Relaxed surfaces of Ti2Pd10In2Au5Ag (C2/m)

Miller indices refer to the conventional cell with roughly a = 9.7 Å, b = 5.7 Å, c = 23.4 Å, beta = 96.7°. A slab's termination, or an adsorbate's site, needn't be the most stable one. Unless it was free, the lattice is the bulk crystal's, which may come from another functional.

A (001) slab (2 Ag, 10 Au, 4 In, 20 Pd and 4 Ti atoms), relaxed in r2SCAN:
40
Lattice="5.6238 0 0 2.7376 4.9125 0 0 0 35.4914" pbc="T T F"
Ag 1.421 0.835 7.318
Au 4.239 0.851 7.349
Au 2.807 3.288 7.349
Au 5.616 3.299 7.326
In 2.926 1.719 9.819
Pd 5.756 1.737 9.799
Pd 4.319 4.183 9.799
Au 7.104 4.174 9.799
In 0.3 0.177 12.104
Pd 3.096 0.137 12.202
Pd 1.627 2.638 12.202
Au 4.47 2.626 12.18
Ti 5.964 3.504 14.444
Pd 1.754 1.03 14.454
Pd 4.524 1.027 14.459
Pd 3.1 3.452 14.459
Ti 3.122 1.834 16.585
Pd 5.955 1.848 16.643
Pd 4.513 4.302 16.643
Pd 7.326 4.304 16.641
Pd 3.19 0.221 18.849
Pd 1.746 2.679 18.849
Ti 0.4 0.235 18.906
Pd 4.557 2.677 18.851
Pd 1.768 1.039 21.037
Pd 4.622 1.042 21.033
Pd 3.16 3.53 21.033
Ti 5.919 3.478 21.048
Pd 6.05 1.932 23.29
Pd 4.633 4.344 23.29
Au 7.413 4.356 23.311
In 3.221 1.893 23.387
Pd 3.39 0.333 25.693
In 0.596 0.35 25.673
Pd 1.941 2.799 25.693
Au 4.779 2.808 25.693
Au 4.907 1.218 28.143
Au 3.453 3.693 28.143
Ag 2.101 1.234 28.173
Au 6.267 3.682 28.165

A (001) slab with O added as an adsorbate (6 Ag, 30 Au, 12 In, 1 O, 60 Pd and 12 Ti atoms), relaxed in r2SCAN with the first 60 atoms held:
121
Lattice="8.3614 4.9125 0 -0.1487 9.8251 0 0 0 35.4914" pbc="T T F"
Ag 1.421 0.835 6.068
Au -0.008 3.299 6.076
Au 2.807 3.288 6.099
Au 5.616 3.299 6.076
Ag 4.159 5.748 6.068
Au 1.353 5.764 6.099
Au 6.976 5.764 6.099
Au -0.079 8.201 6.099
Au 2.73 8.212 6.076
Au 5.544 8.201 6.099
Au 4.09 10.676 6.099
Ag 6.896 10.66 6.068
Pd 0.132 1.737 8.549
Au 1.48 4.174 8.549
Pd 4.319 4.183 8.549
Au 7.104 4.174 8.549
Pd 2.87 6.649 8.549
Pd 1.433 9.095 8.549
Au 4.218 9.086 8.549
Pd 7.056 9.095 8.549
Pd 5.607 11.562 8.549
In 2.926 1.719 8.569
In 0.039 6.631 8.569
In 5.663 6.631 8.569
In 0.3 0.177 10.854
Au 4.47 2.626 10.93
In 3.038 5.089 10.854
Au 1.584 7.539 10.93
Au 7.207 7.539 10.93
In 5.776 10.002 10.854
Pd 1.627 2.638 10.952
Pd 0.21 5.05 10.952
Pd 5.834 5.05 10.952
Pd 4.364 7.55 10.952
Pd 2.947 9.962 10.952
Pd 7.102 12.463 10.952
Pd 1.754 1.03 13.204
Ti 0.34 3.504 13.194
Pd 3.1 3.452 13.209
Ti 5.964 3.504 13.194
Pd 1.638 5.94 13.209
Pd 4.492 5.943 13.204
Pd 7.261 5.94 13.209
Pd 0.213 8.364 13.209
Ti 3.078 8.416 13.194
Pd 5.837 8.364 13.209
Pd 4.375 10.853 13.209
Pd 7.229 10.856 13.204
Ti 3.122 1.834 15.335
Ti 0.236 6.747 15.335
Ti 5.86 6.747 15.335
Pd 0.331 1.848 15.393
Pd 1.702 4.304 15.391
Pd 4.513 4.302 15.393
Pd 7.326 4.304 15.391
Pd 3.069 6.761 15.393
Pd 1.627 9.215 15.393
Pd 4.44 9.217 15.391
Pd 7.251 9.215 15.393
Pd 5.807 11.673 15.393
Pd 1.743 2.681 17.599
Pd 4.555 2.676 17.604
Pd 0.302 5.132 17.6
Pd 5.924 5.131 17.6
Pd 1.669 7.589 17.602
Pd 4.481 7.59 17.6
Pd 7.293 7.589 17.602
Pd 3.042 10.043 17.599
Pd 7.217 12.502 17.6
Ti 0.389 0.229 17.662
Ti 3.127 5.142 17.663
Ti 5.865 10.054 17.663
Pd 1.764 1.036 19.782
Ti 0.293 3.471 19.798
Pd 3.153 3.527 19.788
Ti 5.921 3.478 19.793
Pd 1.73 5.954 19.787
Pd 4.5 5.951 19.789
Pd 7.353 5.952 19.784
Pd 0.269 8.439 19.784
Ti 3.026 8.391 19.798
Pd 5.895 8.438 19.787
Pd 4.467 10.863 19.788
Pd 7.24 10.859 19.789
Pd 0.416 1.93 22.04
Pd 4.626 4.341 22.038
Pd 3.147 6.84 22.05
Pd 1.74 9.249 22.04
Pd 7.358 9.244 22.05
Pd 5.895 11.753 22.038
In 3.207 1.884 22.144
Au 1.78 4.349 22.067
Au 7.406 4.351 22.067
In 0.325 6.801 22.141
In 5.951 6.798 22.141
Au 4.517 9.263 22.067
In 0.589 0.346 24.435
Au 4.772 2.804 24.425
Pd 0.487 5.235 24.432
In 3.325 5.259 24.405
Pd 4.661 7.703 24.432
In 6.063 10.169 24.405
Pd 1.932 2.784 24.458
Pd 6.124 5.247 24.458
Au 1.868 7.721 24.467
Au 7.505 7.698 24.467
Pd 3.224 10.157 24.458
Pd 7.416 12.621 24.458
Au 0.641 3.713 26.91
Au 3.446 3.69 26.862
Au 6.236 3.664 26.874
Au 2.025 6.1 26.865
Ag 4.811 6.14 26.913
Au 7.571 6.208 26.917
Au 0.598 8.504 26.917
Au 3.406 8.577 26.91
Au 6.165 8.625 26.865
Au 4.752 11.039 26.862
Ag 7.556 11.038 26.913
Ag 2.127 1.25 27.006
O 0.497 0.292 28.252

A (001) slab with O added as an adsorbate (6 Ag, 30 Au, 12 In, 1 O, 60 Pd and 12 Ti atoms), relaxed in r2SCAN with the first 60 atoms held:
121
Lattice="8.3614 4.9125 0 -0.1487 9.8251 0 0 0 35.4914" pbc="T T F"
Ag 1.421 0.835 6.068
Au -0.008 3.299 6.076
Au 2.807 3.288 6.099
Au 5.616 3.299 6.076
Ag 4.159 5.748 6.068
Au 1.353 5.764 6.099
Au 6.976 5.764 6.099
Au -0.079 8.201 6.099
Au 2.73 8.212 6.076
Au 5.544 8.201 6.099
Au 4.09 10.676 6.099
Ag 6.896 10.66 6.068
Pd 0.132 1.737 8.549
Au 1.48 4.174 8.549
Pd 4.319 4.183 8.549
Au 7.104 4.174 8.549
Pd 2.87 6.649 8.549
Pd 1.433 9.095 8.549
Au 4.218 9.086 8.549
Pd 7.056 9.095 8.549
Pd 5.607 11.562 8.549
In 2.926 1.719 8.569
In 0.039 6.631 8.569
In 5.663 6.631 8.569
In 0.3 0.177 10.854
Au 4.47 2.626 10.93
In 3.038 5.089 10.854
Au 1.584 7.539 10.93
Au 7.207 7.539 10.93
In 5.776 10.002 10.854
Pd 1.627 2.638 10.952
Pd 0.21 5.05 10.952
Pd 5.834 5.05 10.952
Pd 4.364 7.55 10.952
Pd 2.947 9.962 10.952
Pd 7.102 12.463 10.952
Pd 1.754 1.03 13.204
Ti 0.34 3.504 13.194
Pd 3.1 3.452 13.209
Ti 5.964 3.504 13.194
Pd 1.638 5.94 13.209
Pd 4.492 5.943 13.204
Pd 7.261 5.94 13.209
Pd 0.213 8.364 13.209
Ti 3.078 8.416 13.194
Pd 5.837 8.364 13.209
Pd 4.375 10.853 13.209
Pd 7.229 10.856 13.204
Ti 3.122 1.834 15.335
Ti 0.236 6.747 15.335
Ti 5.86 6.747 15.335
Pd 0.331 1.848 15.393
Pd 1.702 4.304 15.391
Pd 4.513 4.302 15.393
Pd 7.326 4.304 15.391
Pd 3.069 6.761 15.393
Pd 1.627 9.215 15.393
Pd 4.44 9.217 15.391
Pd 7.251 9.215 15.393
Pd 5.807 11.673 15.393
Pd 1.741 2.675 17.6
Pd 4.555 2.677 17.601
Pd 0.298 5.131 17.6
Pd 5.93 5.131 17.598
Pd 1.67 7.588 17.601
Pd 4.482 7.595 17.598
Pd 7.293 7.589 17.602
Pd 3.039 10.044 17.601
Pd 7.219 12.503 17.601
Ti 3.126 5.141 17.661
Ti 0.245 10.053 17.665
Ti 5.866 10.058 17.665
Ti 0.297 3.478 19.793
Pd 3.152 3.525 19.782
Ti 5.915 3.477 19.794
Pd 1.727 5.95 19.782
Pd 4.502 5.949 19.776
Pd 7.357 5.952 19.785
Pd 0.274 8.44 19.788
Ti 3.03 8.387 19.794
Pd 5.894 8.442 19.785
Pd 1.62 10.859 19.797
Pd 4.471 10.869 19.788
Pd 7.239 10.867 19.797
Pd 0.416 1.931 22.048
Pd 4.627 4.336 22.028
Pd 3.153 6.844 22.028
Pd 7.364 9.249 22.048
In 3.209 1.897 22.149
Au 1.783 4.351 22.069
In 0.333 6.793 22.149
In 5.953 6.802 22.133
Pd 1.737 9.244 22.056
Au 4.518 9.267 22.063
Pd 5.885 11.755 22.056
Au 7.259 14.174 22.063
In 0.606 0.364 24.408
Pd 6.132 5.248 24.419
In 3.331 5.261 24.41
Pd 4.683 7.714 24.419
Pd 3.245 10.173 24.434
In 6.088 10.177 24.408
Pd 7.431 12.62 24.434
Pd 1.949 2.818 24.483
Au 4.785 2.823 24.469
Pd 0.524 5.243 24.483
Au 1.909 7.718 24.469
Au 7.539 7.733 24.475
Ag 4.829 6.141 26.838
Ag 2.099 1.246 26.916
Au 3.579 3.59 26.895
Au 7.615 6.113 26.888
Au 1.992 6.291 26.895
Au 6.161 8.589 26.888
Au 0.57 8.667 26.879
Au 3.405 8.654 26.909
Au 4.813 11.017 26.879
Ag 7.586 11.052 26.916
Au 6.182 13.499 26.909
Au 0.502 3.599 27.195
O 2.162 4.574 28.116

A (001) slab with O added as an adsorbate (6 Ag, 30 Au, 12 In, 1 O, 60 Pd and 12 Ti atoms), relaxed in r2SCAN with the first 60 atoms held:
121
Lattice="8.3614 4.9125 0 -0.1487 9.8251 0 0 0 35.4914" pbc="T T F"
Ag 1.421 0.835 6.068
Au -0.008 3.299 6.076
Au 2.807 3.288 6.099
Au 5.616 3.299 6.076
Ag 4.159 5.748 6.068
Au 1.353 5.764 6.099
Au 6.976 5.764 6.099
Au -0.079 8.201 6.099
Au 2.73 8.212 6.076
Au 5.544 8.201 6.099
Au 4.09 10.676 6.099
Ag 6.896 10.66 6.068
Pd 0.132 1.737 8.549
Au 1.48 4.174 8.549
Pd 4.319 4.183 8.549
Au 7.104 4.174 8.549
Pd 2.87 6.649 8.549
Pd 1.433 9.095 8.549
Au 4.218 9.086 8.549
Pd 7.056 9.095 8.549
Pd 5.607 11.562 8.549
In 2.926 1.719 8.569
In 0.039 6.631 8.569
In 5.663 6.631 8.569
In 0.3 0.177 10.854
Au 4.47 2.626 10.93
In 3.038 5.089 10.854
Au 1.584 7.539 10.93
Au 7.207 7.539 10.93
In 5.776 10.002 10.854
Pd 1.627 2.638 10.952
Pd 0.21 5.05 10.952
Pd 5.834 5.05 10.952
Pd 4.364 7.55 10.952
Pd 2.947 9.962 10.952
Pd 7.102 12.463 10.952
Pd 1.754 1.03 13.204
Ti 0.34 3.504 13.194
Pd 3.1 3.452 13.209
Ti 5.964 3.504 13.194
Pd 1.638 5.94 13.209
Pd 4.492 5.943 13.204
Pd 7.261 5.94 13.209
Pd 0.213 8.364 13.209
Ti 3.078 8.416 13.194
Pd 5.837 8.364 13.209
Pd 4.375 10.853 13.209
Pd 7.229 10.856 13.204
Ti 3.122 1.834 15.335
Ti 0.236 6.747 15.335
Ti 5.86 6.747 15.335
Pd 0.331 1.848 15.393
Pd 1.702 4.304 15.391
Pd 4.513 4.302 15.393
Pd 7.326 4.304 15.391
Pd 3.069 6.761 15.393
Pd 1.627 9.215 15.393
Pd 4.44 9.217 15.391
Pd 7.251 9.215 15.393
Pd 5.807 11.673 15.393
Pd 1.744 2.68 17.6
Pd 0.3 5.132 17.598
Pd 5.93 5.131 17.6
Pd 1.668 7.591 17.601
Pd 4.482 7.593 17.598
Pd 7.294 7.589 17.605
Pd 3.04 10.045 17.601
Pd 4.409 12.5 17.604
Pd 7.218 12.504 17.599
Ti 0.388 0.234 17.664
Ti 3.127 5.143 17.661
Ti 5.862 10.054 17.664
Pd 1.759 1.038 19.787
Ti 0.296 3.479 19.797
Pd 3.157 3.525 19.783
Ti 5.92 3.478 19.793
Pd 4.502 5.949 19.779
Pd 1.726 5.952 19.778
Pd 7.351 5.958 19.796
Pd 0.265 8.441 19.785
Ti 3.035 8.387 19.794
Pd 5.891 8.44 19.791
Pd 4.461 10.863 19.793
Pd 7.236 10.861 19.786
Pd 4.629 4.343 22.04
Pd 3.157 6.839 22.024
Pd 1.74 9.256 22.037
Pd 7.365 9.256 22.046
Pd 5.892 11.758 22.043
Pd 0.428 1.93 22.054
In 3.211 1.898 22.149
Au 1.785 4.353 22.062
In 0.318 6.804 22.14
In 5.945 6.797 22.149
Au 4.522 9.263 22.077
Au 7.259 14.175 22.075
In 0.574 0.353 24.414
Pd 0.484 5.248 24.432
In 3.333 5.259 24.416
Au 1.885 7.722 24.403
Au 7.491 7.721 24.431
Pd 3.216 10.171 24.441
In 6.053 10.186 24.416
Pd 1.934 2.819 24.495
Au 4.764 2.818 24.466
Pd 6.106 5.244 24.473
Pd 4.659 7.703 24.467
Pd 7.381 12.638 24.495
Au 1.94 6.125 26.809
Au 4.711 11.011 26.843
Au 3.29 3.607 26.875
Au 0.538 3.667 26.901
Au 7.603 6.126 26.857
Au 0.553 8.568 26.853
Au 3.32 8.592 26.913
Au 6.127 8.605 26.888
Ag 1.876 11.009 26.92
Ag 7.527 11.018 26.937
Ag 4.782 6.199 26.951
Au 6.221 13.457 27.089
O 4.732 4.379 28.18

A (001) slab with O2H added as an adsorbate (6 Ag, 30 Au, 1 H, 12 In, 2 O, 60 Pd and 12 Ti atoms), relaxed in r2SCAN with the first 60 atoms held:
123
Lattice="8.3614 4.9125 0 -0.1487 9.8251 0 0 0 35.4914" pbc="T T F"
Ag 1.421 0.835 6.068
Au -0.008 3.299 6.076
Au 2.807 3.288 6.099
Au 5.616 3.299 6.076
Ag 4.159 5.748 6.068
Au 1.353 5.764 6.099
Au 6.976 5.764 6.099
Au -0.079 8.201 6.099
Au 2.73 8.212 6.076
Au 5.544 8.201 6.099
Au 4.09 10.676 6.099
Ag 6.896 10.66 6.068
Pd 0.132 1.737 8.549
Au 1.48 4.174 8.549
Pd 4.319 4.183 8.549
Au 7.104 4.174 8.549
Pd 2.87 6.649 8.549
Pd 1.433 9.095 8.549
Au 4.218 9.086 8.549
Pd 7.056 9.095 8.549
Pd 5.607 11.562 8.549
In 2.926 1.719 8.569
In 0.039 6.631 8.569
In 5.663 6.631 8.569
In 0.3 0.177 10.854
Au 4.47 2.626 10.93
In 3.038 5.089 10.854
Au 1.584 7.539 10.93
Au 7.207 7.539 10.93
In 5.776 10.002 10.854
Pd 1.627 2.638 10.952
Pd 0.21 5.05 10.952
Pd 5.834 5.05 10.952
Pd 4.364 7.55 10.952
Pd 2.947 9.962 10.952
Pd 7.102 12.463 10.952
Pd 1.754 1.03 13.204
Ti 0.34 3.504 13.194
Pd 3.1 3.452 13.209
Ti 5.964 3.504 13.194
Pd 1.638 5.94 13.209
Pd 4.492 5.943 13.204
Pd 7.261 5.94 13.209
Pd 0.213 8.364 13.209
Ti 3.078 8.416 13.194
Pd 5.837 8.364 13.209
Pd 4.375 10.853 13.209
Pd 7.229 10.856 13.204
Ti 3.122 1.834 15.335
Ti 0.236 6.747 15.335
Ti 5.86 6.747 15.335
Pd 0.331 1.848 15.393
Pd 1.702 4.304 15.391
Pd 4.513 4.302 15.393
Pd 7.326 4.304 15.391
Pd 3.069 6.761 15.393
Pd 1.627 9.215 15.393
Pd 4.44 9.217 15.391
Pd 7.251 9.215 15.393
Pd 5.807 11.673 15.393
Pd 1.744 2.678 17.598
Pd 4.555 2.676 17.602
Pd 0.303 5.131 17.597
Pd 5.926 5.131 17.599
Pd 1.669 7.589 17.601
Pd 4.481 7.592 17.597
Pd 7.293 7.588 17.601
Pd 3.04 10.045 17.598
Pd 7.219 12.504 17.599
Ti 0.392 0.229 17.666
Ti 3.127 5.142 17.665
Ti 5.865 10.054 17.665
Ti 0.289 3.482 19.808
Pd 3.155 3.523 19.786
Ti 5.913 3.474 19.808
Pd 1.727 5.949 19.783
Pd 4.499 5.948 19.783
Pd 7.354 5.953 19.784
Pd 0.27 8.438 19.785
Ti 3.034 8.381 19.808
Pd 5.89 8.437 19.783
Pd 1.616 10.861 19.785
Pd 4.465 10.865 19.786
Pd 7.237 10.859 19.783
Pd 0.427 1.927 22.039
Pd 4.623 4.34 22.043
Pd 3.159 6.837 22.043
Pd 1.743 9.259 22.04
Pd 7.361 9.256 22.044
Pd 5.893 11.751 22.043
Au 1.792 4.352 22.071
Au 7.408 4.352 22.061
In 0.329 6.798 22.132
In 5.951 6.802 22.132
Au 4.526 9.271 22.071
In 3.22 1.891 22.152
Pd 0.486 5.246 24.436
Pd 6.121 5.246 24.426
Au 1.891 7.708 24.426
Pd 4.671 7.693 24.434
Au 7.506 7.723 24.425
In 0.449 10.175 24.427
Pd 7.415 12.618 24.427
Pd 1.932 2.787 24.465
Au 4.768 2.801 24.466
In 3.32 5.233 24.475
Pd 3.229 10.155 24.466
In 6.041 10.176 24.471
Au 6.3 3.701 26.84
Au 0.628 3.695 26.894
Au 3.444 3.744 26.898
Au 2.005 6.145 26.913
Au 7.637 6.141 26.877
Ag 4.844 6.153 26.935
Au 0.573 8.592 26.881
Au 3.386 8.572 26.895
Au 6.196 8.584 26.908
Ag 1.924 11.041 26.914
Au 4.798 11.012 26.898
Ag 7.585 11.06 26.934
O 3.894 12.185 28.722
O 2.813 1.723 29.203
H 3.027 10.825 29.735

A (001) slab with O2H added as an adsorbate (6 Ag, 30 Au, 1 H, 12 In, 2 O, 60 Pd and 12 Ti atoms), relaxed in r2SCAN with the first 60 atoms held:
123
Lattice="8.3614 4.9125 0 -0.1487 9.8251 0 0 0 35.4914" pbc="T T F"
Ag 1.421 0.835 6.068
Au -0.008 3.299 6.076
Au 2.807 3.288 6.099
Au 5.616 3.299 6.076
Ag 4.159 5.748 6.068
Au 1.353 5.764 6.099
Au 6.976 5.764 6.099
Au -0.079 8.201 6.099
Au 2.73 8.212 6.076
Au 5.544 8.201 6.099
Au 4.09 10.676 6.099
Ag 6.896 10.66 6.068
Pd 0.132 1.737 8.549
Au 1.48 4.174 8.549
Pd 4.319 4.183 8.549
Au 7.104 4.174 8.549
Pd 2.87 6.649 8.549
Pd 1.433 9.095 8.549
Au 4.218 9.086 8.549
Pd 7.056 9.095 8.549
Pd 5.607 11.562 8.549
In 2.926 1.719 8.569
In 0.039 6.631 8.569
In 5.663 6.631 8.569
In 0.3 0.177 10.854
Au 4.47 2.626 10.93
In 3.038 5.089 10.854
Au 1.584 7.539 10.93
Au 7.207 7.539 10.93
In 5.776 10.002 10.854
Pd 1.627 2.638 10.952
Pd 0.21 5.05 10.952
Pd 5.834 5.05 10.952
Pd 4.364 7.55 10.952
Pd 2.947 9.962 10.952
Pd 7.102 12.463 10.952
Pd 1.754 1.03 13.204
Ti 0.34 3.504 13.194
Pd 3.1 3.452 13.209
Ti 5.964 3.504 13.194
Pd 1.638 5.94 13.209
Pd 4.492 5.943 13.204
Pd 7.261 5.94 13.209
Pd 0.213 8.364 13.209
Ti 3.078 8.416 13.194
Pd 5.837 8.364 13.209
Pd 4.375 10.853 13.209
Pd 7.229 10.856 13.204
Ti 3.122 1.834 15.335
Ti 0.236 6.747 15.335
Ti 5.86 6.747 15.335
Pd 0.331 1.848 15.393
Pd 1.702 4.304 15.391
Pd 4.513 4.302 15.393
Pd 7.326 4.304 15.391
Pd 3.069 6.761 15.393
Pd 1.627 9.215 15.393
Pd 4.44 9.217 15.391
Pd 7.251 9.215 15.393
Pd 5.807 11.673 15.393
Pd 1.745 2.678 17.6
Pd 4.555 2.677 17.602
Pd 0.306 5.129 17.599
Pd 5.927 5.131 17.601
Pd 1.668 7.587 17.603
Pd 4.479 7.587 17.601
Pd 7.295 7.586 17.602
Pd 3.036 10.043 17.601
Pd 7.219 12.505 17.599
Ti 0.391 0.229 17.665
Ti 3.129 5.14 17.665
Ti 5.865 10.053 17.66
Pd 1.76 1.042 19.794
Ti 0.291 3.478 19.794
Pd 3.156 3.524 19.791
Pd 4.506 5.941 19.794
Pd 1.732 5.952 19.789
Pd 7.354 5.951 19.791
Pd 0.271 8.438 19.789
Ti 3.036 8.39 19.794
Pd 5.893 8.437 19.78
Pd 4.467 10.863 19.78
Pd 7.24 10.859 19.778
Ti 5.77 13.296 19.795
Pd 3.164 6.839 22.043
Pd 1.745 9.253 22.041
Pd 7.363 9.25 22.034
Pd 5.895 11.749 22.032
Pd 0.41 1.928 22.058
Pd 4.625 4.328 22.057
Au 1.78 4.351 22.068
In 0.324 6.795 22.141
In 5.954 6.801 22.141
Au 4.524 9.263 22.06
In 3.069 11.711 22.141
Au 7.259 14.169 22.069
In 0.586 0.345 24.421
Pd 1.933 2.787 24.437
In 3.328 5.248 24.421
Pd 6.116 5.237 24.436
Au 1.88 7.709 24.426
Pd 3.233 10.151 24.449
In 6.067 10.167 24.421
Pd 0.495 5.237 24.454
Pd 4.673 7.701 24.451
Au 7.502 7.719 24.467
Au 4.625 12.612 24.466
Pd 7.408 12.613 24.454
Au 3.343 8.566 26.846
Ag 2.085 1.225 26.933
Au 0.664 3.662 26.903
Au 3.444 3.702 26.913
Au 6.264 3.7 26.905
Au 2.028 6.112 26.885
Ag 4.828 6.127 26.934
Au 7.654 6.109 26.911
Au 6.205 8.533 26.853
Au 0.559 8.611 26.888
Au 4.709 11.079 26.853
Ag 7.612 11.074 26.888
O 5.591 9.9 28.655
O 6.811 10.534 29.165
H 6.433 11.263 29.679

A (001) slab with O2H added as an adsorbate (6 Ag, 30 Au, 1 H, 12 In, 2 O, 60 Pd and 12 Ti atoms), relaxed in r2SCAN with the first 60 atoms held:
123
Lattice="8.3614 4.9125 0 -0.1487 9.8251 0 0 0 35.4914" pbc="T T F"
Ag 1.421 0.835 6.068
Au -0.008 3.299 6.076
Au 2.807 3.288 6.099
Au 5.616 3.299 6.076
Ag 4.159 5.748 6.068
Au 1.353 5.764 6.099
Au 6.976 5.764 6.099
Au -0.079 8.201 6.099
Au 2.73 8.212 6.076
Au 5.544 8.201 6.099
Au 4.09 10.676 6.099
Ag 6.896 10.66 6.068
Pd 0.132 1.737 8.549
Au 1.48 4.174 8.549
Pd 4.319 4.183 8.549
Au 7.104 4.174 8.549
Pd 2.87 6.649 8.549
Pd 1.433 9.095 8.549
Au 4.218 9.086 8.549
Pd 7.056 9.095 8.549
Pd 5.607 11.562 8.549
In 2.926 1.719 8.569
In 0.039 6.631 8.569
In 5.663 6.631 8.569
In 0.3 0.177 10.854
Au 4.47 2.626 10.93
In 3.038 5.089 10.854
Au 1.584 7.539 10.93
Au 7.207 7.539 10.93
In 5.776 10.002 10.854
Pd 1.627 2.638 10.952
Pd 0.21 5.05 10.952
Pd 5.834 5.05 10.952
Pd 4.364 7.55 10.952
Pd 2.947 9.962 10.952
Pd 7.102 12.463 10.952
Pd 1.754 1.03 13.204
Ti 0.34 3.504 13.194
Pd 3.1 3.452 13.209
Ti 5.964 3.504 13.194
Pd 1.638 5.94 13.209
Pd 4.492 5.943 13.204
Pd 7.261 5.94 13.209
Pd 0.213 8.364 13.209
Ti 3.078 8.416 13.194
Pd 5.837 8.364 13.209
Pd 4.375 10.853 13.209
Pd 7.229 10.856 13.204
Ti 3.122 1.834 15.335
Ti 0.236 6.747 15.335
Ti 5.86 6.747 15.335
Pd 0.331 1.848 15.393
Pd 1.702 4.304 15.391
Pd 4.513 4.302 15.393
Pd 7.326 4.304 15.391
Pd 3.069 6.761 15.393
Pd 1.627 9.215 15.393
Pd 4.44 9.217 15.391
Pd 7.251 9.215 15.393
Pd 5.807 11.673 15.393
Pd 1.742 2.679 17.598
Pd 4.555 2.676 17.602
Pd 0.302 5.133 17.598
Pd 5.926 5.131 17.598
Pd 1.668 7.589 17.602
Pd 4.481 7.592 17.6
Pd 7.292 7.589 17.601
Pd 3.04 10.044 17.599
Pd 7.219 12.503 17.599
Ti 0.391 0.23 17.665
Ti 3.128 5.142 17.665
Ti 5.867 10.056 17.666
Pd 1.762 1.036 19.784
Ti 0.293 3.47 19.806
Pd 3.151 3.526 19.783
Ti 5.917 3.477 19.805
Pd 4.499 5.948 19.784
Pd 1.728 5.954 19.785
Pd 7.353 5.951 19.783
Pd 0.269 8.437 19.786
Ti 3.029 8.39 19.804
Pd 5.895 8.438 19.786
Pd 4.467 10.865 19.785
Pd 7.24 10.862 19.786
Pd 0.421 1.923 22.046
Pd 4.629 4.338 22.033
Pd 3.153 6.842 22.041
Pd 1.738 9.251 22.043
Pd 7.366 9.261 22.044
Pd 5.902 11.751 22.041
In 3.212 1.887 22.133
Au 1.783 4.357 22.068
In 5.954 6.799 22.13
Au 4.525 9.266 22.067
Au 7.268 14.178 22.07
In 0.331 6.804 22.155
Pd 1.933 2.783 24.437
Au 4.77 2.803 24.423
Pd 6.116 5.243 24.433
In 3.319 5.258 24.418
Pd 4.678 7.706 24.426
Au 7.513 7.708 24.426
Pd 3.243 10.157 24.43
Pd 0.49 5.243 24.475
Au 1.882 7.718 24.464
In 0.441 10.145 24.473
In 6.084 10.175 24.455
Pd 7.405 12.603 24.466
Au 2.047 6.081 26.826
Au 3.428 3.648 26.886
Au 0.625 3.658 26.899
Au 6.206 3.697 26.862
Ag 4.826 6.145 26.916
Au 7.604 6.147 26.898
Au 0.523 8.63 26.892
Au 3.373 8.588 26.868
Au 6.173 8.598 26.892
Ag 1.929 11.043 26.934
Au 4.727 11.032 26.884
Ag 7.534 11.037 27.025
O 0.059 7.409 28.789
O 1.216 6.628 29.209
H 1.758 7.306 29.639
